Relaxed point defects in MgSe (P63mc)

Each is one defect in a periodic cell, named by the atoms that it adds and removes. Nearby atoms may have rearranged, and its site needn't be the most stable one. Unless it was free, the lattice is the bulk crystal's, which may come from another functional.

One Se vacancy (Mg24Se23, charge -2), relaxed in r2SCAN:
47
Lattice="8.4464 0 -6.8103 -4.2232 7.3148 -6.8103 4.2232 7.3148 6.8103" pbc="T T T"
Mg 6.003 8.551 -10.649
Mg 4.222 4.921 -10.263
Se 6.272 8.559 -7.859
Se 4.21 4.869 -7.665
Se 2.163 8.53 -7.628
Mg 6.342 6.131 -6.901
Mg 8.369 9.725 -6.89
Mg 4.261 2.436 -6.816
Mg -2.091 6.107 -6.765
Mg 2.112 6.103 -6.794
Mg 0.047 9.741 -6.841
Mg 4.236 9.804 -6.839
Mg 8.626 2.193 -6.268
Se 4.223 2.437 -4.267
Se 6.264 6.262 -4.323
Se -0.042 9.728 -4.254
Se 8.444 9.765 -4.275
Se -2.003 5.961 -4.191
Se 2.102 6.059 -4.191
Se 4.196 9.859 -4.229
Se 6.407 13.65 -4.147
Mg 6.742 1.804 -3.459
Mg 4.299 4.867 -3.451
Mg 8.067 4.525 -3.389
Mg 10.519 8.445 -3.37
Mg 2.086 8.538 -3.435
Mg 6.3 8.624 -3.423
Mg 4.286 12.33 -3.435
Mg 0.054 4.729 -3.27
Se 2.202 1.179 -0.904
Se 4.221 4.893 -0.838
Se 2.081 8.488 -0.827
Se 6.335 8.546 -0.838
Se 10.65 8.599 -0.784
Se 0 12.204 -0.802
Se 4.23 12.177 -0.836
Se 0.001 4.701 -0.675
Se 8.495 4.961 -0.746
Mg 6.342 6.093 0.001
Mg 4.201 9.741 -0.007
Mg 2.068 6.034 0.071
Mg 10.59 6.188 0.09
Se 6.28 6.058 2.577
Se 4.208 9.649 2.566
Se 1.936 5.969 2.652
Mg 4.132 4.844 3.407
Mg 6.377 8.5 3.358

One Se vacancy (Mg24Se23, charge -1, atomic moments summing to 0.3 μB), relaxed in r2SCAN:
47
Lattice="8.4464 0 -6.8103 -4.2232 7.3148 -6.8103 4.2232 7.3148 6.8103" pbc="T T T"
Mg 6.058 8.605 -10.524
Se 6.277 8.552 -7.811
Se 4.207 4.866 -7.661
Se 2.159 8.549 -7.674
Mg 6.33 6.118 -6.88
Mg 8.387 9.727 -6.869
Mg 4.251 2.438 -6.794
Mg -2.092 6.086 -6.783
Mg 2.112 6.115 -6.824
Mg 4.233 9.777 -6.803
Mg 8.553 2.302 -6.356
Se 6.301 6.167 -4.291
Se -0.049 9.749 -4.258
Se 8.447 9.744 -4.261
Se 4.261 2.445 -4.225
Se -2.064 6.038 -4.202
Se 2.08 6.088 -4.223
Se 4.21 9.814 -4.213
Se 6.392 13.599 -4.194
Mg 6.697 1.625 -3.498
Mg 2.149 1.214 -3.401
Mg 8.222 4.567 -3.44
Mg 4.238 4.894 -3.443
Mg 2.073 8.545 -3.418
Mg 10.54 8.469 -3.366
Mg 6.322 8.564 -3.408
Mg 8.434 12.209 -3.446
Mg 4.281 12.291 -3.425
Mg 0.014 4.792 -3.313
Se 2.146 1.201 -0.828
Se 4.215 4.894 -0.841
Se 8.465 4.902 -0.81
Se 2.088 8.501 -0.823
Se 6.346 8.536 -0.824
Se 10.633 8.58 -0.766
Se 0.001 12.193 -0.815
Se 4.233 12.179 -0.837
Se -0.005 4.742 -0.706
Mg 4.261 2.436 -0.036
Mg 6.34 6.088 -0.003
Mg 10.567 6.138 0.035
Mg 4.213 9.738 -0.003
Mg 2.078 6.054 0.051
Se 1.98 5.988 2.638
Se 6.315 6.087 2.582
Se 4.219 9.689 2.579
Mg 4.176 4.866 3.402

One Mg vacancy (Mg23Se24, charge -2), relaxed in r2SCAN:
47
Lattice="8.4464 0 -6.8103 -4.2232 7.3148 -6.8103 4.2232 7.3148 6.8103" pbc="T T T"
Mg 4.242 4.894 -10.217
Mg 6.275 8.563 -10.232
Se 4.216 4.873 -7.632
Se 2.089 8.527 -7.626
Se 6.341 8.517 -7.621
Mg 4.217 9.749 -6.867
Mg 6.413 6.042 -6.841
Mg 2.101 6.087 -6.822
Mg -2.118 6.178 -6.837
Se 4.229 9.757 -4.255
Se 4.212 2.428 -4.233
Se 8.453 2.443 -4.21
Se -2.088 6.092 -4.234
Se 2.114 6.088 -4.238
Se 6.341 6.1 -4.227
Se 0.006 9.754 -4.228
Se 8.464 9.76 -4.236
Se 6.339 13.412 -4.226
Mg 6.395 1.268 -3.427
Mg 8.465 4.812 -3.423
Mg 4.234 4.862 -3.41
Mg 2.111 8.531 -3.418
Mg 6.35 8.535 -3.419
Mg 4.225 12.204 -3.417
Mg 2.108 1.235 -3.3
Mg -0.002 4.869 -3.302
Mg 10.578 8.538 -3.3
Se 2.06 1.234 -0.8
Se 0.004 4.828 -0.801
Se 4.221 4.874 -0.825
Se 8.446 4.888 -0.812
Se 2.121 8.53 -0.838
Se 6.321 8.543 -0.838
Se 10.583 8.556 -0.8
Se -0.007 12.185 -0.825
Se 4.208 12.178 -0.836
Mg 4.134 2.388 -0.032
Mg 2.034 6.053 -0.029
Mg 6.327 6.1 -0.011
Mg 10.553 6.185 -0.029
Mg 0.003 9.748 -0.009
Mg 8.51 9.704 -0.026
Mg 4.217 9.751 0.019
Se 2.114 6.121 2.574
Se 6.331 6.108 2.573
Se 4.228 9.758 2.569
Mg 4.209 4.885 3.399

One Mg vacancy (Mg23Se24, charge -1, atomic moments summing to 0.6 μB), relaxed in r2SCAN:
47
Lattice="8.4464 0 -6.8103 -4.2232 7.3148 -6.8103 4.2232 7.3148 6.8103" pbc="T T T"
Mg 4.237 4.877 -10.217
Se 2.094 8.535 -7.654
Se 6.331 8.522 -7.668
Se 4.207 4.875 -7.635
Mg 4.261 2.419 -6.813
Mg -2.116 6.147 -6.825
Mg 2.095 6.091 -6.821
Mg 6.366 6.058 -6.831
Mg 4.217 9.75 -6.846
Se 4.23 9.756 -4.253
Se 4.195 2.439 -4.222
Se 8.44 2.453 -4.182
Se -2.085 6.072 -4.223
Se 2.101 6.092 -4.232
Se 6.325 6.111 -4.234
Se 8.467 9.746 -4.233
Se 0.02 9.762 -4.242
Se 6.34 13.399 -4.234
Mg -2.11 8.533 -3.462
Mg 6.329 1.229 -3.444
Mg 4.222 4.877 -3.407
Mg 8.455 4.888 -3.434
Mg 2.117 8.531 -3.414
Mg 6.346 8.542 -3.41
Mg 4.222 12.198 -3.414
Mg 2.096 1.226 -3.311
Mg 0.009 4.844 -3.32
Mg 10.592 8.551 -3.325
Se 2.062 1.23 -0.783
Se 0.002 4.848 -0.776
Se 4.225 4.881 -0.826
Se 8.45 4.883 -0.835
Se 2.116 8.523 -0.836
Se 6.336 8.54 -0.834
Se 10.572 8.545 -0.785
Se 0.002 12.175 -0.824
Se 4.209 12.181 -0.837
Mg 4.154 2.415 -0.032
Mg 2.073 6.068 -0.004
Mg 6.332 6.101 -0.006
Mg 10.571 6.141 -0.02
Mg 0.001 9.741 -0.012
Mg 4.222 9.749 0.005
Se 2.128 6.124 2.59
Se 6.338 6.11 2.577
Se 4.234 9.752 2.564
Mg 4.228 4.884 3.405

One interstitial Mg atom (Mg25Se24, charge +1, atomic moments summing to 0.4 μB), loosely relaxed in r2SCAN:
49
Lattice="8.4464 0 -6.8103 -4.2232 7.3148 -6.8103 4.2232 7.3148 6.8103" pbc="T T T"
Mg 4.214 7.316 -8.804
Se 4.217 4.921 -7.681
Se 2.153 8.514 -7.688
Se 6.297 8.502 -7.68
Mg 2.002 6.036 -6.753
Mg 6.435 6.027 -6.754
Mg 4.228 9.87 -6.752
Se 4.19 2.473 -4.278
Se 8.46 2.515 -4.311
Se -2.024 6.052 -4.323
Se 8.449 9.719 -4.271
Se 0.043 9.769 -4.275
Se 6.275 13.383 -4.308
Se 2.131 6.102 -4.23
Se 6.341 6.107 -4.229
Se 4.226 9.744 -4.228
Mg 6.301 1.255 -3.606
Mg -2.068 8.542 -3.592
Mg 8.461 12.162 -3.6
Mg 0.04 4.845 -3.442
Mg 4.234 4.892 -3.418
Mg 8.469 4.915 -3.44
Mg 2.122 8.533 -3.415
Mg 6.337 8.535 -3.417
Mg 4.194 12.184 -3.444
Se 2.134 1.21 -0.851
Se 0.042 4.875 -0.874
Se 4.248 4.875 -0.854
Se 8.422 4.908 -0.872
Se 2.098 8.507 -0.851
Se 6.319 8.55 -0.852
Se 4.205 12.147 -0.876
Se 10.55 8.555 -0.847
Se -0.019 12.173 -0.848
Mg 0.017 2.445 -0.064
Mg 10.539 6.102 -0.062
Mg 2.115 13.387 -0.07
Mg 4.211 2.462 -0.032
Mg 2.14 6.08 -0.008
Mg 6.329 6.123 -0.007
Mg 0.027 9.747 -0.028
Mg 4.197 9.729 -0.008
Mg 8.425 9.731 -0.035
Se 2.136 6.106 2.561
Se 6.326 6.106 2.562
Se 4.228 9.734 2.561
Mg 4.233 4.887 3.387
Mg 2.125 8.527 3.388
Mg 6.329 8.533 3.384

Se in place of one Mg atom (Mg23Se25, charge -2), loosely relaxed in r2SCAN:
48
Lattice="8.4464 0 -6.8103 -4.2232 7.3148 -6.8103 4.2232 7.3148 6.8103" pbc="T T T"
Mg 6.382 8.42 -10.096
Se 4.287 4.809 -7.681
Se 2.075 8.5 -7.665
Se 6.283 8.445 -7.504
Mg 2.182 6.059 -6.929
Mg 4.187 9.758 -6.884
Mg -0.103 9.613 -6.818
Mg 6.439 5.862 -6.647
Se 8.472 3.914 -6.19
Se -2.143 6.071 -4.373
Se 2.179 6.083 -4.37
Se 4.207 2.424 -4.253
Se 4.178 9.744 -4.258
Se 6.33 13.35 -4.25
Se 0.006 9.677 -4.199
Se 8.47 9.71 -4.216
Se 6.238 6.138 -4.086
Se 8.49 2.341 -3.952
Mg 0.014 4.841 -3.749
Mg 8.458 4.876 -3.58
Mg 6.31 1.184 -3.453
Mg 8.479 12.164 -3.453
Mg 2.133 1.175 -3.358
Mg 2.114 8.459 -3.359
Mg 6.307 8.579 -3.398
Mg 0.016 12.131 -3.39
Mg 4.216 12.165 -3.43
Mg 4.172 4.826 -3.338
Mg 10.594 8.567 -3.227
Se 0.006 5.578 -1.361
Se 2.074 1.167 -0.873
Se 8.416 4.868 -0.883
Se 4.169 4.791 -0.763
Se 2.168 8.458 -0.785
Se 6.329 8.514 -0.824
Se -0.014 12.077 -0.824
Se 4.241 12.151 -0.846
Se 10.584 8.491 -0.738
Mg 6.31 6.047 -0.051
Mg 10.53 6.09 -0.073
Mg 2.079 13.432 -0.134
Mg 0.011 9.636 0
Mg 4.223 9.715 -0.015
Mg 8.506 9.665 -0.038
Mg 2.01 5.894 0.16
Se 6.335 6.055 2.546
Se 4.243 9.693 2.541
Se 2.2 6.169 2.708

Se in place of one Mg atom (Mg23Se25, charge -4), relaxed in r2SCAN:
48
Lattice="8.4464 0 -6.8103 -4.2232 7.3148 -6.8103 4.2232 7.3148 6.8103" pbc="T T T"
Se 4.24 7.512 -11.929
Mg 4.248 5.281 -10.444
Mg 6.148 8.409 -10.346
Mg 2.358 8.464 -10.339
Se 4.223 4.953 -7.754
Se 6.401 8.424 -7.663
Se 2.086 8.479 -7.658
Mg 4.246 9.924 -7.414
Mg 2.012 6.025 -6.957
Mg 6.479 5.981 -6.907
Mg -2.325 6.281 -6.578
Mg 6.502 13.719 -6.483
Se 4.095 9.709 -4.477
Se 4.377 2.41 -4.386
Se 2.237 5.979 -4.314
Se 6.397 6.244 -4.268
Se -0.098 9.715 -4.296
Se 8.453 9.955 -4.34
Se -1.639 5.866 -4.048
Se 5.911 13.224 -3.937
Mg 2.057 8.45 -3.583
Mg 6.285 8.727 -3.587
Mg 4.388 4.839 -3.51
Se 8.5 2.919 -3.253
Mg 3.872 11.997 -3.347
Mg 0.312 4.636 -3.174
Mg 8.519 5.361 -3.095
Se 2.236 1.192 -0.989
Se 2.091 8.503 -0.959
Se 6.243 8.634 -0.966
Se 10.43 8.582 -1.006
Se 4.262 4.884 -0.918
Se -0.097 12.173 -0.887
Se 3.987 12.172 -0.767
Se 0.104 4.656 -0.666
Se 8.513 5.238 -0.534
Mg 8.455 9.799 -0.19
Mg 4.202 2.387 -0.094
Mg 2.065 6.052 -0.084
Mg -0.024 9.758 -0.099
Mg 6.271 6.215 -0.015
Mg 4.147 9.769 -0.029
Se 6.129 6.038 2.53
Se 2.12 6.282 2.479
Se 4.387 9.643 2.5
Mg 4.034 4.845 3.386
Mg 6.533 8.44 3.362
Mg 2.13 8.708 3.353

Se in place of one Mg atom (Mg23Se25, charge -1, atomic moments summing to 0.6 μB), relaxed in r2SCAN:
48
Lattice="8.4464 0 -6.8103 -4.2232 7.3148 -6.8103 4.2232 7.3148 6.8103" pbc="T T T"
Se 4.203 4.824 -7.678
Se 2.06 8.51 -7.67
Se 6.32 8.521 -7.562
Mg 2.103 6.072 -6.899
Mg 4.171 9.739 -6.864
Mg 6.272 6.062 -6.812
Se 4.189 2.419 -4.264
Se -2.13 6.079 -4.304
Se 2.169 6.083 -4.328
Se 4.218 9.712 -4.261
Se 6.37 6.032 -4.242
Se 0.028 9.726 -4.221
Se 8.464 9.719 -4.219
Se 6.312 13.349 -4.238
Se 8.505 2.331 -3.889
Mg 0.02 4.848 -3.661
Mg 6.272 1.163 -3.456
Mg 2.091 1.217 -3.38
Mg 4.235 4.839 -3.414
Mg 8.517 4.844 -3.397
Mg 2.127 8.486 -3.394
Mg 6.341 8.494 -3.446
Mg 4.204 12.146 -3.422
Mg 0.001 12.167 -3.383
Mg 8.448 12.166 -3.442
Mg -2.004 8.447 -3.317
Mg 10.565 8.55 -3.25
Se -0.024 5.32 -1.153
Se 6.296 8.509 -0.867
Se 2.08 1.224 -0.844
Se 4.208 4.845 -0.834
Se 8.403 4.868 -0.803
Se 2.13 8.474 -0.823
Se 10.544 8.499 -0.757
Se -0.036 12.125 -0.816
Se 4.178 12.173 -0.837
Mg 8.459 9.663 -0.055
Mg 2.041 13.445 -0.069
Mg 4.154 2.394 -0.008
Mg 6.302 6.087 -0.004
Mg 10.517 6.114 -0.036
Mg 0.032 9.694 0.018
Mg 4.199 9.725 -0.032
Mg 2.09 5.984 0.092
Se 0.389 3.439 0.546
Se 4.209 9.709 2.534
Se 6.326 6.081 2.582
Se 2.152 6.143 2.654

Se in place of one Mg atom (Mg23Se25, charge -3, atomic moments summing to 0.6 μB), relaxed in r2SCAN:
48
Lattice="8.4464 0 -6.8103 -4.2232 7.3148 -6.8103 4.2232 7.3148 6.8103" pbc="T T T"
Se 4.449 9.496 -10.548
Mg 2.188 8.48 -10.268
Se 4.355 4.84 -7.713
Se 1.994 8.52 -7.664
Se 6.223 8.523 -7.26
Mg 2.233 6.083 -6.984
Mg 4.086 9.79 -6.865
Mg -0.176 9.619 -6.773
Mg 8.472 9.643 -6.753
Mg 6.571 5.874 -6.665
Se 8.452 4.069 -6.259
Se -2.203 5.993 -4.499
Se 2.256 6.029 -4.449
Se 4.276 2.386 -4.275
Se 6.309 13.312 -4.256
Se -0.019 9.62 -4.164
Se 4.071 9.69 -4.204
Se 8.47 9.673 -4.161
Se 6.262 6.086 -4.051
Mg 0.016 4.911 -3.788
Mg 8.49 4.745 -3.653
Mg 4.186 12.118 -3.451
Mg 8.472 12.134 -3.479
Mg 2.176 1.173 -3.383
Mg 6.253 8.546 -3.441
Mg -0.02 12.087 -3.423
Mg 4.202 4.784 -3.341
Mg 2.006 8.321 -3.241
Mg 10.625 8.536 -3.222
Mg -1.868 8.134 -3.012
Se -0.054 6.223 -1.707
Se 2.037 1.175 -0.907
Se 8.366 4.889 -0.881
Se -0.045 12.056 -0.856
Se 4.267 12.19 -0.87
Se 4.091 4.804 -0.76
Se 6.348 8.548 -0.833
Se 2.242 8.549 -0.679
Se 10.614 8.472 -0.727
Mg 2.053 13.428 -0.219
Mg 6.253 6.07 -0.076
Mg 10.501 6.065 -0.082
Mg 8.545 9.688 -0.07
Mg 4.293 9.788 0.037
Mg 1.836 5.91 0.082
Se 6.311 6.042 2.534
Se 4.28 9.735 2.595
Se 2.199 6.159 2.681

Mg in place of one Se atom (Mg25Se23, charge +4), loosely relaxed in r2SCAN:
48
Lattice="8.4464 0 -6.8103 -4.2232 7.3148 -6.8103 4.2232 7.3148 6.8103" pbc="T T T"
Mg 4.279 4.842 -10.13
Mg 1.611 8.163 -9.865
Se 6.378 8.744 -7.619
Se 4.365 4.808 -7.507
Se 2.211 8.484 -7.493
Mg 6.361 6.394 -6.905
Mg -1.996 6.072 -6.801
Mg 0.09 9.735 -6.71
Mg 4.24 9.818 -6.731
Mg 8.524 9.838 -6.669
Mg 6.429 13.418 -6.664
Mg 2.172 6.04 -6.642
Mg 6.321 3.59 -6.039
Se 4.426 2.477 -4.441
Se 6.379 5.859 -4.339
Se -2.111 6.102 -4.193
Se 4.225 9.683 -4.199
Se 0.095 9.796 -4.174
Se 2.143 6.088 -4.092
Se 8.418 9.691 -4.081
Se 6.377 13.306 -4.121
Mg 0.003 4.955 -3.372
Mg 6.261 8.453 -3.433
Mg 4.192 4.843 -3.288
Mg 2.159 8.526 -3.27
Mg 4.262 12.056 -3.295
Mg -1.647 8.347 -3.23
Mg 0.092 12.187 -3.245
Mg 8.552 5.453 -3.115
Mg 0.246 2.324 -1.314
Se 2.396 1.124 -0.989
Se 6.142 8.322 -0.865
Se 4.217 4.795 -0.773
Se -0.076 4.783 -0.656
Se 8.517 4.928 -0.717
Se 2.076 8.487 -0.691
Se 10.614 8.628 -0.704
Se 4.337 12.118 -0.71
Se 0.068 12.242 -0.697
Mg 8.189 9.57 -0.335
Mg 2.157 6.047 0.078
Mg 6.309 5.951 0.098
Mg 4.179 9.705 0.066
Se 6.422 5.993 2.629
Se 2.236 6.097 2.648
Se 4.323 9.751 2.79
Mg 6.525 8.425 3.238
Mg 2.115 8.529 3.383

Mg in place of one Se atom (Mg25Se23, charge -2), relaxed in r2SCAN:
48
Lattice="8.4464 0 -6.8103 -4.2232 7.3148 -6.8103 4.2232 7.3148 6.8103" pbc="T T T"
Mg 2.92 8.965 -10.103
Mg 5.774 7.922 -9.81
Se 4.235 4.905 -7.663
Se 2.047 8.607 -7.529
Se 6.358 8.472 -7.34
Mg 2.114 6.152 -6.868
Mg 4.301 2.46 -6.827
Mg 8.469 9.75 -6.76
Mg 4.188 9.795 -6.81
Mg 6.346 6.01 -6.653
Mg -0.147 9.715 -6.73
Mg 6.389 13.524 -6.687
Mg 9.498 2.861 -4.518
Se -2.071 5.828 -4.395
Se 4.462 2.423 -4.281
Se 2.116 6.098 -4.279
Se 8.441 9.742 -4.185
Se 4.1 9.81 -4.178
Se 6.177 6.214 -4.113
Se -0.312 9.677 -4.131
Se 6.373 13.568 -4.139
Mg 0.046 4.779 -3.575
Mg 8.414 12.206 -3.455
Mg 4.25 12.281 -3.491
Mg 4.176 4.806 -3.399
Mg 1.95 8.546 -3.425
Mg 6.248 8.64 -3.406
Mg 7.989 4.708 -3.094
Se 2.206 1.119 -1.116
Se -0.088 4.983 -1.054
Se 10.613 8.562 -0.911
Se 4.244 12.183 -0.887
Se 4.144 4.851 -0.804
Se 2.086 8.481 -0.823
Se 6.358 8.557 -0.813
Se -0.048 12.172 -0.829
Se 8.453 5.012 -0.556
Mg 0.141 2.49 -0.228
Mg 4.206 9.748 -0.076
Mg 2.1 13.411 -0.124
Mg 1.987 5.992 0.045
Mg 6.24 6.108 0.025
Se 4.288 9.633 2.492
Se 1.926 5.991 2.628
Se 6.237 6.028 2.574
Mg 6.528 8.507 3.175
Mg 2.126 8.457 3.346
Mg 4.098 4.839 3.404

Mg in place of one Se atom (Mg25Se23, charge -4), relaxed in r2SCAN:
48
Lattice="8.4464 0 -6.8103 -4.2232 7.3148 -6.8103 4.2232 7.3148 6.8103" pbc="T T T"
Mg 4.294 4.974 -10.073
Mg 6.079 8.603 -10.075
Mg 2.144 8.328 -9.99
Mg 4.083 9.881 -8.208
Se 4.29 4.843 -7.496
Se 6.307 8.467 -7.451
Se 1.962 8.414 -7.357
Mg 8.296 2.486 -6.848
Mg -2.188 6.139 -6.8
Mg 8.365 9.723 -6.777
Mg 4.292 2.385 -6.689
Mg -0.108 9.692 -6.667
Mg 2.149 6.034 -6.59
Mg 6.433 6.063 -6.585
Mg 6.369 13.509 -6.583
Se 4.128 2.163 -4.179
Mg 8.172 2.754 -4.193
Se -2.104 6.132 -4.245
Se 4.152 9.801 -4.211
Se 8.435 9.889 -4.195
Se 2.304 5.99 -4.087
Se 6.479 6.347 -4.056
Se -0.056 9.63 -4.109
Se 6.281 13.229 -4.046
Mg 0.074 5.021 -3.515
Mg 2.159 8.457 -3.499
Mg 6.236 8.739 -3.351
Mg -0.249 12.063 -3.374
Mg 4.087 12.125 -3.346
Mg 8.689 5.185 -3.156
Mg 5.692 4.033 -3.127
Se -0.016 4.946 -0.977
Se 10.481 8.464 -0.997
Se 2.013 1.23 -0.852
Se 2.072 8.553 -0.85
Se 4.341 4.759 -0.835
Se -0.08 12.191 -0.779
Se 6.302 8.592 -0.739
Se 4.187 12.233 -0.742
Se 8.455 5.101 -0.531
Mg 2.162 6.038 -0.212
Mg 4.159 9.778 -0.026
Mg 6.268 6.14 0.157
Se 2.24 6.3 2.382
Se 4.195 9.86 2.543
Se 6.151 6.025 2.73
Mg 2.094 8.644 3.281
Mg 6.195 8.495 3.412

Mg in place of one Se atom (Mg25Se23, charge +1, atomic moments summing to 0.2 μB), relaxed in r2SCAN:
48
Lattice="8.4464 0 -6.8103 -4.2232 7.3148 -6.8103 4.2232 7.3148 6.8103" pbc="T T T"
Mg 6.284 8.483 -10.28
Mg 4.183 4.899 -10.179
Se 6.3 8.515 -7.672
Se 4.206 4.885 -7.604
Se 2.158 8.571 -7.562
Mg 4.241 2.484 -6.763
Mg 2.123 6.128 -6.752
Mg 6.294 6.099 -6.77
Mg 8.393 9.723 -6.781
Mg 0.049 9.782 -6.754
Mg 4.256 9.763 -6.686
Mg 6.356 13.394 -6.706
Mg 8.551 2.509 -5.374
Se 4.29 2.496 -4.201
Se -2.104 6.012 -4.187
Se 2.117 6.139 -4.162
Se 6.281 6.202 -4.201
Se -0.006 9.727 -4.186
Se 8.399 9.768 -4.19
Se 4.224 9.826 -4.112
Se 6.366 13.594 -4.136
Mg 0.028 4.948 -3.388
Mg 4.232 4.927 -3.365
Mg 10.375 8.374 -3.42
Mg 6.51 1.487 -3.31
Mg 8.19 4.745 -3.28
Mg 2.116 8.579 -3.316
Mg 6.301 8.585 -3.295
Mg -0.062 12.145 -3.341
Mg 4.278 12.273 -3.329
Mg 0.046 2.324 -1.571
Se 2.161 1.198 -0.825
Se 4.228 4.883 -0.785
Se 10.615 8.542 -0.751
Se -0.016 12.171 -0.766
Se -0.004 4.704 -0.672
Se 8.461 4.881 -0.723
Se 2.092 8.495 -0.716
Se 6.356 8.531 -0.708
Se 4.238 12.195 -0.735
Mg 4.217 9.745 0
Mg 2.092 13.37 0.049
Mg 2.126 6.044 0.081
Mg 6.339 6.073 0.075
Se 6.306 6.023 2.643
Se 1.969 5.927 2.653
Se 4.229 9.673 2.713
Mg 6.537 8.429 3.346

Mg in place of one Se atom (Mg25Se23, charge -1, atomic moments summing to 0.3 μB), loosely relaxed in r2SCAN:
48
Lattice="8.4464 0 -6.8103 -4.2232 7.3148 -6.8103 4.2232 7.3148 6.8103" pbc="T T T"
Mg 2.818 8.803 -10.146
Mg 5.83 8.09 -9.734
Se 4.222 4.896 -7.656
Se 2.053 8.615 -7.548
Se 6.326 8.474 -7.263
Mg 2.111 6.151 -6.874
Mg 4.304 2.452 -6.829
Mg -0.152 9.703 -6.752
Mg 8.472 9.738 -6.741
Mg 4.167 9.762 -6.7
Mg 6.38 13.485 -6.714
Mg 6.319 5.991 -6.648
Mg 9.595 2.913 -4.694
Se -2.138 5.998 -4.385
Se 4.51 2.416 -4.268
Se 2.134 6.097 -4.293
Se 8.451 9.74 -4.173
Se 6.375 13.545 -4.153
Se 6.229 6.129 -4.09
Se -0.354 9.654 -4.127
Se 4.096 9.788 -4.104
Mg -0.013 4.855 -3.665
Mg 4.167 4.796 -3.367
Mg 1.942 8.511 -3.379
Mg 6.271 8.589 -3.396
Mg -0.1 12.142 -3.39
Mg 8.436 12.197 -3.443
Mg 4.243 12.274 -3.436
Mg 8.185 4.819 -3.123
Se 2.167 1.141 -1.113
Se -0.137 5.043 -1.133
Se 10.61 8.539 -0.905
Se 4.135 4.84 -0.774
Se 2.081 8.463 -0.789
Se 6.369 8.539 -0.796
Se -0.049 12.149 -0.82
Se 4.223 12.189 -0.842
Se 8.448 4.936 -0.583
Mg 0.093 2.573 -0.386
Mg 4.21 9.732 -0.072
Mg 2.072 13.428 -0.135
Mg 1.952 5.962 0.017
Mg 6.249 6.089 0.016
Se 4.292 9.672 2.506
Se 1.951 5.982 2.618
Se 6.251 6.021 2.573
Mg 6.538 8.509 3.175
Mg 2.139 8.472 3.349

Mg in place of one Se atom (Mg25Se23, charge -3, atomic moments summing to 0.3 μB), relaxed in r2SCAN:
48
Lattice="8.4464 0 -6.8103 -4.2232 7.3148 -6.8103 4.2232 7.3148 6.8103" pbc="T T T"
Mg 4.309 4.936 -10.086
Mg 6.128 8.568 -10.063
Mg 1.961 8.361 -9.917
Mg 4.092 9.82 -8.114
Se 4.289 4.845 -7.514
Se 6.334 8.473 -7.451
Se 1.969 8.413 -7.344
Mg 8.319 2.481 -6.862
Mg -2.151 6.141 -6.794
Mg 8.399 9.726 -6.776
Mg 4.302 2.383 -6.744
Mg 2.159 6.013 -6.579
Mg 6.426 6.056 -6.625
Mg -0.1 9.715 -6.643
Mg 6.404 13.493 -6.625
Se 4.114 2.222 -4.215
Mg 8.117 2.708 -4.171
Se -2.103 6.127 -4.237
Se 4.121 9.838 -4.225
Se 8.442 9.858 -4.198
Se 2.282 5.998 -4.077
Se 6.384 6.382 -4.095
Se -0.06 9.674 -4.086
Se 6.335 13.31 -4.068
Mg 0.066 4.986 -3.508
Mg 2.149 8.465 -3.46
Mg 6.213 8.782 -3.372
Mg -0.107 12.12 -3.372
Mg 4.145 12.158 -3.349
Mg 5.577 4.109 -3.148
Mg 8.495 5.262 -3.143
Se -0.014 4.929 -0.966
Se 10.505 8.452 -0.997
Se 2.047 1.235 -0.846
Se 4.345 4.772 -0.815
Se 2.093 8.528 -0.816
Se 6.32 8.586 -0.771
Se -0.031 12.189 -0.782
Se 4.213 12.227 -0.749
Se 8.49 5.055 -0.573
Mg 2.154 6.021 -0.185
Mg 4.184 9.771 -0.027
Mg 6.302 6.141 0.116
Se 2.165 6.142 2.44
Se 4.174 9.816 2.542
Se 6.223 6.08 2.69
Mg 2.084 8.552 3.266
Mg 6.202 8.53 3.424
